Relaxed structures from a DFT study of these cases:
- TaCl5 adsorbed on a full inhibitor layer of butanethiol (bound by BuSH → C4H9S* + ½ H2; 5.9 per nm²) on bare Mo(110)
- the reaction [C4H9S]* + TaCl5 → Cl* + [C4H9S]TaCl4 at a full inhibitor layer of butanethiol (bound by BuSH → C4H9S* + ½ H2; 5.9 per nm²) on bare Mo(110)
- the reaction TaCl5 → TaCl4* + Cl* at a full inhibitor layer of butanethiol (bound by BuSH → C4H9S* + ½ H2; 5.9 per nm²) on bare Mo(110)
- TaCl5 adsorbed on a full inhibitor layer of butanethiol (bound by BuSH → C4H9S* + ½ H2; 5.9 per nm²), less one molecule per cell, on bare Mo(110)
- the reaction TaCl5 → TaCl4* + Cl* at a full inhibitor layer of butanethiol (bound by BuSH → C4H9S* + ½ H2; 5.9 per nm²), less one molecule per cell, on bare Mo(110)
- the reaction [C4H9S]* + TaCl5 → Cl* + [C4H9S]TaCl4* at a full inhibitor layer of butanethiol (bound by BuSH → C4H9S* + ½ H2; 5.9 per nm²), less one molecule per cell, on bare Mo(110)

They can include metastable forms and reference structures, such as a clean host or a free molecule. Learned potentials proposed many of the starting structures, and made any amorphous part.

A slab (C32Cl5H72Mo88S8Ta, net moment 0.5 μB), relaxed in r2SCAN+rVV10 with the first 44 atoms held:
206
Lattice="12.9631 0 0 -6.1003 11.8623 0 0 0 30" pbc="T T F"
Mo 6.482 0 6
Mo 9.15 0.539 6
Mo 11.819 1.078 6
Mo 1.525 1.618 6
Mo 4.194 2.157 6
Mo 6.863 2.696 6
Mo 9.532 3.235 6
Mo -0.762 3.774 6
Mo 1.906 4.314 6
Mo 4.575 4.853 6
Mo 7.244 5.392 6
Mo -3.05 5.931 6
Mo -0.381 6.47 6
Mo 2.288 7.01 6
Mo 4.957 7.549 6
Mo 7.625 8.088 6
Mo -2.669 8.627 6
Mo 0 9.166 6
Mo 2.669 9.706 6
Mo 5.338 10.245 6
Mo -4.957 10.784 6
Mo -2.288 11.323 6
Mo 0 0 8.223
Mo 2.669 0.539 8.223
Mo 5.338 1.078 8.223
Mo 8.007 1.618 8.223
Mo 10.676 2.157 8.223
Mo 0.381 2.696 8.223
Mo 3.05 3.235 8.223
Mo 5.719 3.774 8.223
Mo 8.388 4.314 8.223
Mo -1.906 4.853 8.223
Mo 0.763 5.392 8.223
Mo 3.431 5.931 8.223
Mo 6.1 6.47 8.223
Mo 8.769 7.01 8.223
Mo -1.525 7.549 8.223
Mo 1.144 8.088 8.223
Mo 3.813 8.627 8.223
Mo 6.482 9.166 8.223
Mo -3.813 9.706 8.223
Mo -1.144 10.245 8.223
Mo 1.525 10.784 8.223
Mo 4.194 11.323 8.223
Mo 9.134 0.539 10.449
Mo 11.788 1.091 10.418
Mo 6.838 2.723 10.445
Mo 1.89 4.335 10.444
Mo 7.26 5.369 10.43
Mo 2.306 7.001 10.438
Mo 7.609 8.094 10.436
Mo -2.654 8.612 10.444
Mo 2.656 9.726 10.438
Mo 5.364 10.218 10.426
Mo -2.309 11.341 10.425
Mo 0.395 11.847 10.437
Mo 1.533 1.594 10.454
Mo 4.181 2.162 10.465
Mo 9.549 3.238 10.488
Mo -0.762 3.764 10.473
Mo 4.55 4.862 10.456
Mo -3.047 5.931 10.456
Mo -0.397 6.459 10.507
Mo 4.968 7.547 10.451
Mo 0.012 9.169 10.453
Mo -4.956 10.781 10.456
Mo 12.923 0.012 12.584
Mo 5.31 1.053 12.574
Mo 7.976 1.611 12.578
Mo 0.336 2.661 12.578
Mo 3.105 3.251 12.609
Mo 0.881 5.446 12.649
Mo 6.142 6.473 12.576
Mo 8.756 6.983 12.581
Mo 1.165 8.067 12.611
Mo 3.831 8.661 12.563
Mo -3.797 9.689 12.558
Mo -1.154 10.256 12.568
Mo 4.212 11.277 12.571
Mo 10.65 2.109 12.65
Mo 5.761 3.772 12.693
Mo 8.384 4.301 12.683
Mo 3.442 5.913 12.68
Mo -1.5 7.579 12.697
Mo 6.507 9.171 12.714
Mo 2.619 0.503 12.775
Mo -1.928 4.79 12.766
Mo 1.511 10.779 12.761
S 9.051 0.373 14.343
S 4.758 7.344 14.347
S 3.941 1.871 14.39
S -0.159 4.13 14.39
S -2.829 6.48 14.449
S 0.132 9.381 14.384
S -4.92 10.872 14.373
S 7.2 3.538 14.681
H 7.412 5.729 15.744
H -2.712 8.361 15.87
H 11.333 0.832 15.953
H 2.201 4.561 16.058
C 7.274 4.711 16.121
C -2.793 7.298 16.113
H 0.289 10.96 16.127
C 9.244 0.402 16.18
H 1.038 0.541 16.16
C 3.973 2.275 16.203
H 0.432 2.768 16.226
H 4.123 3.358 16.21
C 0.193 3.832 16.18
C 4.627 7.14 16.177
C 0.202 9.872 16.169
C -5.027 11.311 16.178
H 4.814 6.08 16.356
H 3.59 7.363 16.438
H 6.599 7.956 16.408
H 2.275 9.386 16.383
H 6.007 1.665 16.455
H 10.379 2.198 16.516
H -0.716 7.004 16.512
H 6.97 10.934 16.522
H -2.931 10.999 16.502
H 3.171 11.212 16.47
H 8.338 0.865 16.58
C 10.507 1.115 16.619
H 2.971 2.062 16.58
H 9.349 4.432 16.584
H 6.299 4.641 16.612
H 9.185 7.111 16.55
H -0.774 9.62 16.592
H -0.742 3.996 16.719
C 1.328 4.68 16.711
H 1.056 5.739 16.659
H 5.307 9.072 16.82
C 5.622 8.023 16.906
C 1.342 9.25 16.944
C 5.057 1.574 16.996
C -1.675 6.82 17.009
H 1.197 8.168 17.03
C -3.879 10.799 17.019
H 4.834 0.506 17.078
C 8.376 4.255 17.061
H -1.755 5.738 17.148
H -3.958 9.712 17.123
H 8.297 3.168 17.188
H -0.067 1.466 17.93
C 10.852 0.736 18.059
C 1.665 4.291 18.149
H 4.957 11.521 18.092
H 1.928 3.228 18.19
H 3.72 4.986 18.154
H -1.623 8.589 18.231
H 1.524 10.974 18.208
H 2.364 0.673 18.282
H 5.377 3.264 18.282
H 8.406 5.99 18.349
C 1.453 9.889 18.328
C 5.191 2.189 18.39
C 8.334 4.9 18.442
H 6.107 6.587 18.419
C -1.712 7.508 18.371
C 5.77 7.627 18.372
C -3.879 11.455 18.399
C 12.044 1.498 18.61
H 7.734 8.507 18.647
H 3.575 9.559 18.58
H 9.984 0.894 18.71
H 7.268 1.644 18.709
C 2.801 5.117 18.729
H 2.556 6.182 18.711
H -1.158 2.544 18.81
H 0.777 4.394 18.78
H -2.696 7.346 18.828
H 4.238 2.102 18.926
H 10.423 4.559 18.92
H 7.357 4.7 18.899
H 0.366 7.141 18.878
H 4.794 7.65 18.863
H 0.526 9.707 18.884
H -1.828 10.934 18.887
H -4.864 11.337 18.861
C 6.745 8.525 19.117
C 2.644 9.391 19.129
H 6.402 9.563 19.124
C 6.303 1.565 19.22
C -0.627 7.015 19.316
H 2.565 8.321 19.334
C -2.824 10.897 19.34
H 6.112 0.507 19.408
C 9.435 4.379 19.353
H 12.384 1.032 19.539
H 9.34 3.302 19.513
H -0.755 5.956 19.547
H -3.038 9.856 19.593
H 3.005 4.836 19.764
H 2.729 9.908 20.086
H 6.401 2.059 20.189
H 6.866 8.219 20.158
H 9.419 4.855 20.334
H -0.645 7.558 20.263
H -2.796 11.465 20.27
Cl 1.828 2.096 21.014
Cl -0.704 3.959 21.585
Cl 7.036 11.302 21.726
Cl 10.492 1.28 21.763
Ta -0.211 1.725 22.097
Cl 0.143 1.864 24.301

A slab (C32Cl5H72Mo88S8Ta), relaxed in r2SCAN+rVV10 with the first 44 atoms held:
206
Lattice="12.9631 0 0 -6.1003 11.8623 0 0 0 30" pbc="T T F"
Mo 6.482 0 6
Mo 9.15 0.539 6
Mo 11.819 1.078 6
Mo 1.525 1.618 6
Mo 4.194 2.157 6
Mo 6.863 2.696 6
Mo 9.532 3.235 6
Mo -0.762 3.774 6
Mo 1.906 4.314 6
Mo 4.575 4.853 6
Mo 7.244 5.392 6
Mo -3.05 5.931 6
Mo -0.381 6.47 6
Mo 2.288 7.01 6
Mo 4.957 7.549 6
Mo 7.625 8.088 6
Mo -2.669 8.627 6
Mo 0 9.166 6
Mo 2.669 9.706 6
Mo 5.338 10.245 6
Mo -4.957 10.784 6
Mo -2.288 11.323 6
Mo 0 0 8.223
Mo 2.669 0.539 8.223
Mo 5.338 1.078 8.223
Mo 8.007 1.618 8.223
Mo 10.676 2.157 8.223
Mo 0.381 2.696 8.223
Mo 3.05 3.235 8.223
Mo 5.719 3.774 8.223
Mo 8.388 4.314 8.223
Mo -1.906 4.853 8.223
Mo 0.763 5.392 8.223
Mo 3.431 5.931 8.223
Mo 6.1 6.47 8.223
Mo 8.769 7.01 8.223
Mo -1.525 7.549 8.223
Mo 1.144 8.088 8.223
Mo 3.813 8.627 8.223
Mo 6.482 9.166 8.223
Mo -3.813 9.706 8.223
Mo -1.144 10.245 8.223
Mo 1.525 10.784 8.223
Mo 4.194 11.323 8.223
Mo 9.142 0.52 10.421
Mo 11.802 1.108 10.409
Mo 6.869 2.703 10.405
Mo 4.563 4.846 10.41
Mo 7.258 5.371 10.438
Mo -3.033 5.944 10.428
Mo 7.598 8.105 10.4
Mo -2.652 8.624 10.436
Mo -4.954 10.791 10.413
Mo -2.293 11.361 10.425
Mo 0.398 11.857 10.446
Mo 1.554 1.646 10.493
Mo 4.199 2.159 10.502
Mo 9.537 3.229 10.49
Mo -0.766 3.762 10.508
Mo 1.908 4.309 10.451
Mo -0.384 6.488 10.484
Mo 2.267 7.038 10.455
Mo 4.964 7.541 10.47
Mo -0.005 9.168 10.472
Mo 2.651 9.69 10.481
Mo 5.333 10.206 10.455
Mo 0.002 0.015 12.53
Mo 8.788 6.996 12.531
Mo -3.785 9.661 12.501
Mo -1.114 10.277 12.538
Mo 4.267 11.269 12.516
Mo 5.316 1.046 12.623
Mo 7.94 1.621 12.587
Mo 5.79 3.837 12.624
Mo 3.445 5.921 12.601
Mo 6.152 6.542 12.578
Mo 2.59 0.451 12.721
Mo 10.585 2.012 12.674
Mo 0.304 2.689 12.704
Mo 8.419 4.367 12.653
Mo -1.866 4.813 12.658
Mo 0.862 5.396 12.663
Mo 1.106 8.081 12.731
Mo 6.557 9.248 12.72
Mo 1.587 10.839 12.686
Mo -1.604 7.503 12.783
Mo 3.851 8.531 12.83
Mo 3.107 3.181 12.861
S 9.094 0.406 14.362
S -1.353 3.142 14.447
S -4.979 10.825 14.359
S 3.82 1.499 14.508
S 7.25 3.302 14.491
Cl 4.427 4.651 14.453
S -3.073 6.317 14.541
S 5.591 7.953 14.487
S -0.686 9.018 14.455
Cl 1.491 4.037 14.792
Ta 1.862 6.604 14.852
Cl 2.413 9.025 14.891
H 6.919 5.373 15.633
H 0.691 0.778 15.79
H -3.634 8.297 15.804
H 8.097 7.045 15.898
C 7.313 4.418 15.986
C 9.16 7.238 16.011
H 6.367 11.356 16.013
C -5.527 11.572 15.977
H 7.484 0.735 16.074
C 8.57 0.858 16.105
H -2.021 10.099 16.088
H 8.786 1.925 16.154
C -1.221 2.661 16.231
H 8.381 4.534 16.175
C -1.256 9.324 16.187
H 11.409 1.623 16.28
C 3.464 1.905 16.284
C 5.923 8.253 16.292
H 6.928 8.672 16.313
H 2.411 1.673 16.446
H -0.149 2.702 16.431
H 3.578 2.99 16.351
Cl 0.056 6.416 16.402
H -1.711 8.396 16.504
H 4.914 10.121 16.49
H 5.927 7.254 16.731
Cl 3.34 6.234 16.814
H -1.759 4.605 16.916
H 3.94 8.734 16.936
H 5.404 1.395 17.045
H 9.913 3.42 17.046
H 0.738 9.092 16.954
C 4.941 9.156 17
H 0.142 10.747 17.034
H 5.495 4.008 17.051
H -3.736 11.286 17.127
H 10.28 0.185 17.24
C 10.989 3.568 17.177
C 6.573 3.931 17.217
C -0.148 9.697 17.156
C -4.813 11.123 17.226
H 4.216 0.13 17.268
C 9.186 0.135 17.28
C 4.354 1.214 17.295
H 2.816 10.937 17.275
H 6.805 2.88 17.414
C -3.312 6.8 17.376
H -2.22 6.786 17.415
H -4.944 10.048 17.37
H 9.338 5.772 17.562
H 6.961 5.829 18.147
H 0.974 1.081 18.334
H 0.577 3.484 18.343
C 0.763 0.012 18.45
C 6.973 4.771 18.431
H 8.032 7.771 18.43
H -3.451 8.707 18.357
H 8.885 1.877 18.51
C -3.84 7.693 18.497
C 5.309 9.321 18.478
H 6.534 11.79 18.481
H 7.602 0.692 18.606
C 8.691 0.799 18.568
C -1.583 3.311 18.636
H -0.88 8.353 18.638
C -0.592 9.408 18.587
H 6.383 9.503 18.571
C 4.036 1.758 18.688
H 4.192 2.84 18.683
H 8.013 4.54 18.689
H 11.341 2.234 18.835
H -1.495 9.984 18.826
H 2.971 1.615 18.89
H -0.187 4.948 18.918
H 4.816 10.217 18.862
C -0.209 3.861 19.004
H 5.401 7.212 19.005
H 10.626 3.766 19.289
H 3.847 7.954 19.316
C 4.924 8.131 19.346
H 5.052 4.833 19.427
H 1.393 9.101 19.374
C 0.497 9.681 19.611
H 0.772 10.736 19.622
H 5.921 1.293 19.657
C 6.089 4.574 19.652
H -3.653 11.382 19.726
H 4.698 0.043 19.847
C 9.309 0.247 19.844
C 4.852 1.123 19.802
C -4.745 11.357 19.753
H 10.39 0.406 19.858
C -3.447 7.177 19.875
H -5.042 10.321 19.934
H 3.028 11.038 19.946
H 6.115 3.539 19.999
H 0.061 3.59 20.027
H -2.362 7.078 19.96
H 9.08 6.194 20.063
H 5.219 8.296 20.385
H 6.418 5.21 20.477
H 1.029 0.091 20.607
H 0.179 9.411 20.62
H 8.892 0.741 20.724
H -3.785 7.849 20.667
H 4.581 1.539 20.775

A slab (C32Cl5H72Mo88S8Ta), relaxed in r2SCAN+rVV10 with the first 44 atoms held:
206
Lattice="12.9631 0 0 -6.1003 11.8623 0 0 0 30" pbc="T T F"
Mo 6.482 0 6
Mo 9.15 0.539 6
Mo 11.819 1.078 6
Mo 1.525 1.618 6
Mo 4.194 2.157 6
Mo 6.863 2.696 6
Mo 9.532 3.235 6
Mo -0.762 3.774 6
Mo 1.906 4.314 6
Mo 4.575 4.853 6
Mo 7.244 5.392 6
Mo -3.05 5.931 6
Mo -0.381 6.47 6
Mo 2.288 7.01 6
Mo 4.957 7.549 6
Mo 7.625 8.088 6
Mo -2.669 8.627 6
Mo 0 9.166 6
Mo 2.669 9.706 6
Mo 5.338 10.245 6
Mo -4.957 10.784 6
Mo -2.288 11.323 6
Mo 0 0 8.223
Mo 2.669 0.539 8.223
Mo 5.338 1.078 8.223
Mo 8.007 1.618 8.223
Mo 10.676 2.157 8.223
Mo 0.381 2.696 8.223
Mo 3.05 3.235 8.223
Mo 5.719 3.774 8.223
Mo 8.388 4.314 8.223
Mo -1.906 4.853 8.223
Mo 0.763 5.392 8.223
Mo 3.431 5.931 8.223
Mo 6.1 6.47 8.223
Mo 8.769 7.01 8.223
Mo -1.525 7.549 8.223
Mo 1.144 8.088 8.223
Mo 3.813 8.627 8.223
Mo 6.482 9.166 8.223
Mo -3.813 9.706 8.223
Mo -1.144 10.245 8.223
Mo 1.525 10.784 8.223
Mo 4.194 11.323 8.223
Mo 9.141 0.514 10.43
Mo 11.806 1.105 10.397
Mo 6.876 2.692 10.42
Mo 1.905 4.307 10.41
Mo 4.573 4.843 10.427
Mo -3.039 5.952 10.445
Mo 7.59 8.098 10.422
Mo -2.653 8.62 10.447
Mo -4.946 10.804 10.418
Mo -2.289 11.35 10.421
Mo 1.559 1.635 10.477
Mo 4.212 2.141 10.467
Mo 9.522 3.247 10.461
Mo -0.773 3.77 10.477
Mo 7.229 5.368 10.465
Mo -0.404 6.481 10.473
Mo 2.27 7.026 10.458
Mo 4.96 7.542 10.529
Mo -0.01 9.156 10.459
Mo 2.669 9.697 10.459
Mo 5.33 10.225 10.472
Mo 0.403 11.857 10.454
Mo -0.013 0.055 12.537
Mo 10.607 2.066 12.548
Mo -3.756 9.674 12.498
Mo 5.305 1.043 12.583
Mo 8.408 4.328 12.618
Mo 0.831 5.36 12.596
Mo 3.426 5.855 12.618
Mo 8.761 6.978 12.56
Mo 1.137 8.042 12.632
Mo -1.098 10.243 12.572
Mo 1.527 10.797 12.637
Mo 4.225 11.327 12.596
Mo 8.02 1.595 12.653
Mo 0.303 2.69 12.706
Mo 3.014 3.138 12.713
Mo 5.734 3.798 12.675
Mo -1.886 4.829 12.685
Mo 6.129 6.552 12.735
Mo 6.586 9.295 12.687
Mo 2.617 0.461 12.753
Mo 3.809 8.598 12.763
Mo -1.578 7.553 12.857
S -1.377 3.086 14.422
S -4.958 10.842 14.35
S 8.775 0.153 14.469
S 3.871 1.627 14.496
S 7.276 3.222 14.496
Cl 4.898 5.213 14.473
S -3.027 6.333 14.527
S 5.534 8.195 14.451
Cl 1.59 3.96 14.659
S -0.828 9.19 14.658
Ta 1.744 6.499 14.803
Cl 2.254 8.852 14.896
H 7.279 5.349 15.585
H 0.63 0.702 15.861
H 8.22 7.102 15.94
H -3.426 8.265 15.861
H 6.272 11.285 15.898
C 7.467 4.347 15.971
C -3.668 7.221 16.048
H -1.309 11.015 16.046
H 1.034 11.171 16.023
C -5.62 11.49 15.973
C 7.867 0.112 16.106
H 7.337 1.068 16.09
H 11.619 1.489 16.182
C 3.394 2.143 16.229
C -1.232 2.573 16.188
H 8.522 4.274 16.227
C -1.517 9.954 16.198
H 2.312 2.011 16.279
H 3.6 3.215 16.26
Cl -0.095 6.11 16.254
C 5.873 8.123 16.26
H -2.598 9.838 16.271
H 6.909 8.447 16.356
H -0.209 2.843 16.463
H 5.799 7.058 16.491
Cl 3.157 6.121 16.826
H 9.73 2.819 16.857
H 5.526 4.233 16.895
H 10.694 4.302 16.87
H 3.917 8.661 16.955
H 5.081 9.982 17.025
C 10.717 3.233 17.09
H 9.752 0.349 17.152
C 6.568 4.024 17.15
C 4.956 8.906 17.174
H 0.31 9.378 17.156
H 5.161 1.478 17.262
C -5.026 10.983 17.265
H -3.952 11.182 17.287
C 2.638 11.84 17.349
H 3.8 0.384 17.4
C 4.074 1.439 17.378
H 6.633 2.961 17.399
C -3.201 6.738 17.403
H -2.114 6.689 17.439
C -0.761 9.395 17.395
H 7.819 9.9 17.352
H -1.029 8.349 17.548
H 9.399 5.724 17.579
H 2.742 10.784 17.615
H 7.069 5.905 18.053
H 8.216 1.835 18.285
H 0.52 0.891 18.357
C 6.972 4.86 18.364
H -3.335 8.657 18.364
H 6.193 11.47 18.431
H 7.052 0.558 18.547
C 8.126 0.766 18.511
H 0.194 3.545 18.506
C -3.706 7.64 18.525
H 8.165 7.705 18.486
H -0.68 11.222 18.512
C -5.692 11.667 18.459
C 11.036 3.018 18.571
H 3.867 3.183 18.612
C 5.26 8.515 18.62
C 3.654 2.113 18.687
H 7.969 4.549 18.696
H 5.143 7.431 18.707
C -0.957 10.18 18.683
H 11.183 1.947 18.753
H 2.566 2.035 18.792
H 6.308 8.738 18.85
H -0.864 4.873 18.932
H -2.017 10.194 18.965
C -0.713 3.8 19.059
H 10.16 3.306 19.164
H 4.996 5.097 19.217
H 3.309 8.976 19.42
C 5.995 4.778 19.526
C 4.358 9.206 19.626
H 0.937 9.62 19.556
H 4.478 10.29 19.584
H 5.416 1.569 19.836
C -0.122 9.617 19.824
C -5.117 11.212 19.793
H -4.048 11.43 19.848
C 8.729 0.484 19.879
H 9.808 0.648 19.884
C 4.327 1.536 19.925
H 5.92 3.76 19.91
C -3.271 7.14 19.896
H 7.722 10.135 19.929
H -2.183 7.059 19.951
H -0.397 8.583 20.043
H 4.049 0.494 20.089
H -0.523 3.605 20.117
H 9.279 6.149 20.098
H 2.447 11.316 20.186
H 6.314 5.422 20.349
H 8.292 1.139 20.636
H 4.577 8.885 20.646
H -5.603 11.715 20.63
H -3.599 7.81 20.693
H -0.24 10.201 20.739
H 4.05 2.1 20.818

A slab (C32H72Mo88S8), relaxed in r2SCAN+rVV10 with the first 44 atoms held:
200
Lattice="12.9631 0 0 -6.1003 11.8623 0 0 0 27.5" pbc="T T F"
Mo 6.482 0 6
Mo 9.15 0.539 6
Mo 11.819 1.078 6
Mo 1.525 1.618 6
Mo 4.194 2.157 6
Mo 6.863 2.696 6
Mo 9.532 3.235 6
Mo -0.762 3.774 6
Mo 1.906 4.314 6
Mo 4.575 4.853 6
Mo 7.244 5.392 6
Mo -3.05 5.931 6
Mo -0.381 6.47 6
Mo 2.288 7.01 6
Mo 4.957 7.549 6
Mo 7.625 8.088 6
Mo -2.669 8.627 6
Mo 0 9.166 6
Mo 2.669 9.706 6
Mo 5.338 10.245 6
Mo -4.957 10.784 6
Mo -2.288 11.323 6
Mo 0 0 8.223
Mo 2.669 0.539 8.223
Mo 5.338 1.078 8.223
Mo 8.007 1.618 8.223
Mo 10.676 2.157 8.223
Mo 0.381 2.696 8.223
Mo 3.05 3.235 8.223
Mo 5.719 3.774 8.223
Mo 8.388 4.314 8.223
Mo -1.906 4.853 8.223
Mo 0.763 5.392 8.223
Mo 3.431 5.931 8.223
Mo 6.1 6.47 8.223
Mo 8.769 7.01 8.223
Mo -1.525 7.549 8.223
Mo 1.144 8.088 8.223
Mo 3.813 8.627 8.223
Mo 6.482 9.166 8.223
Mo -3.813 9.706 8.223
Mo -1.144 10.245 8.223
Mo 1.525 10.784 8.223
Mo 4.194 11.323 8.223
Mo 11.802 1.084 10.449
Mo 6.852 2.694 10.446
Mo -0.769 3.771 10.439
Mo 1.893 4.326 10.445
Mo 7.259 5.388 10.435
Mo -3.063 5.961 10.413
Mo 2.299 6.995 10.449
Mo -2.631 8.61 10.414
Mo 0.007 9.169 10.43
Mo 5.344 10.22 10.433
Mo -4.954 10.785 10.442
Mo -2.317 11.341 10.408
Mo 6.503 0.011 10.505
Mo 9.16 0.537 10.471
Mo 1.547 1.611 10.453
Mo 4.178 2.151 10.483
Mo 9.529 3.204 10.491
Mo 4.576 4.883 10.457
Mo -0.37 6.472 10.457
Mo 4.959 7.552 10.47
Mo 7.61 8.08 10.492
Mo 2.658 9.716 10.451
Mo 12.938 0.028 12.545
Mo 0.382 2.709 12.54
Mo 5.285 0.973 12.622
Mo 5.736 3.76 12.578
Mo 8.413 4.343 12.589
Mo -1.902 4.948 12.551
Mo 3.374 5.849 12.633
Mo 8.808 7.052 12.606
Mo 1.162 8.024 12.573
Mo 3.859 8.647 12.626
Mo -3.792 9.697 12.566
Mo -1.184 10.271 12.57
Mo 4.153 11.302 12.594
Mo 3.08 3.214 12.664
Mo 0.782 5.383 12.662
Mo -1.523 7.554 12.655
Mo 6.503 9.226 12.659
Mo 1.492 10.72 12.659
Mo 2.596 0.539 12.81
Mo 8.003 1.649 12.825
Mo 10.726 2.204 12.77
Mo 6.132 6.459 12.774
S -0.955 3.718 14.335
S -0.121 9.086 14.338
S 9.643 0.794 14.436
S 6.278 2.307 14.387
S 4.436 7.109 14.385
S -4.967 10.693 14.382
S 7.797 5.746 14.497
S 3.098 1.999 14.785
H 1.284 3.37 15.509
H -3.327 6.674 15.731
H 0.952 1.67 15.844
C 1.708 2.453 15.914
C 8.566 6.602 15.949
H 8.148 7.606 15.928
H 5.253 10.879 15.87
H -3.871 9.349 15.993
H -1.36 10.134 16.05
H 12.135 0.562 16.087
C -0.589 9.361 16.118
C -4.611 10.137 16.139
C 9.996 0.613 16.243
C 6.088 2.631 16.198
H 5.86 3.699 16.244
H 10.564 3.838 16.231
C -1.308 3.871 16.156
C 4.364 6.891 16.212
H -1.259 6.01 16.278
H 0.312 5.259 16.397
H 4.794 5.906 16.409
H 1.208 10.489 16.414
H 5.201 2.069 16.499
H 3.299 6.87 16.455
H 6.139 8.014 16.535
H -1.045 8.431 16.469
H 7.421 9.692 16.5
C 5.226 11.794 16.472
H 9.181 -0.001 16.636
H 8.17 2.832 16.591
H -0.882 2.987 16.638
H 9.941 1.604 16.691
H 3.726 4.048 16.711
C -0.732 5.155 16.718
H 4.662 8.955 16.679
H -3.204 11.664 16.66
H 7.525 1.229 16.918
C 5.118 7.991 16.929
C 7.311 2.296 17.01
C 0.57 9.803 16.986
C -4.092 11.187 17.091
H 1.266 0.112 17.228
H 1.195 8.941 17.247
C 2.213 2.678 17.329
H 2.28 4.826 17.302
H 8.803 4.96 17.323
C 8.285 5.924 17.274
H 7.213 5.705 17.355
C 2.963 3.99 17.492
H 2.869 1.855 17.629
H -0.416 11.443 17.937
H 1.365 2.661 18.029
H 6.271 10.763 18.043
C 5.447 11.475 17.952
C -0.807 5.202 18.242
C 0.067 10.508 18.245
H -3.198 7.092 18.311
H -3.007 9.778 18.302
H 4.562 10.958 18.344
C 8.711 6.816 18.437
C 5.148 7.81 18.446
H 8.148 7.752 18.378
C -3.758 10.564 18.447
H -0.191 1.319 18.472
C 7.137 2.662 18.482
H 0.819 6.607 18.515
H -0.772 7.363 18.459
H 6.789 3.697 18.56
H -1.851 5.091 18.559
H -0.271 4.339 18.653
H 5.591 6.838 18.687
H -0.715 9.905 18.718
C 11.853 0.834 18.81
H 11.056 1.577 18.762
C -0.225 6.486 18.817
H 3.1 7.139 18.753
H 3.315 8.887 18.817
H -4.649 10.058 18.838
H 2.022 11.275 18.777
H 6.346 2.041 18.918
H 9.219 3.119 18.863
C 3.59 4.127 18.87
H 5.815 8.564 18.877
H 4.183 5.039 18.964
H 3.735 0.224 19.127
H 4.25 3.28 19.08
C 3.772 7.933 19.086
H 8.771 1.46 19.255
C 8.423 2.494 19.279
C 1.167 10.79 19.256
C -3.266 11.574 19.475
H 2.077 0.474 19.67
H 2.824 4.147 19.651
H 1.526 9.864 19.707
C 8.506 6.177 19.803
H 11.989 0.562 19.859
H 9.116 5.278 19.916
H 7.463 5.883 19.947
H -0.262 6.491 19.908
H 0.821 11.443 20.06
H 3.827 7.881 20.175
H 8.29 2.779 20.324
H -3.026 11.088 20.423
H 8.773 6.865 20.607
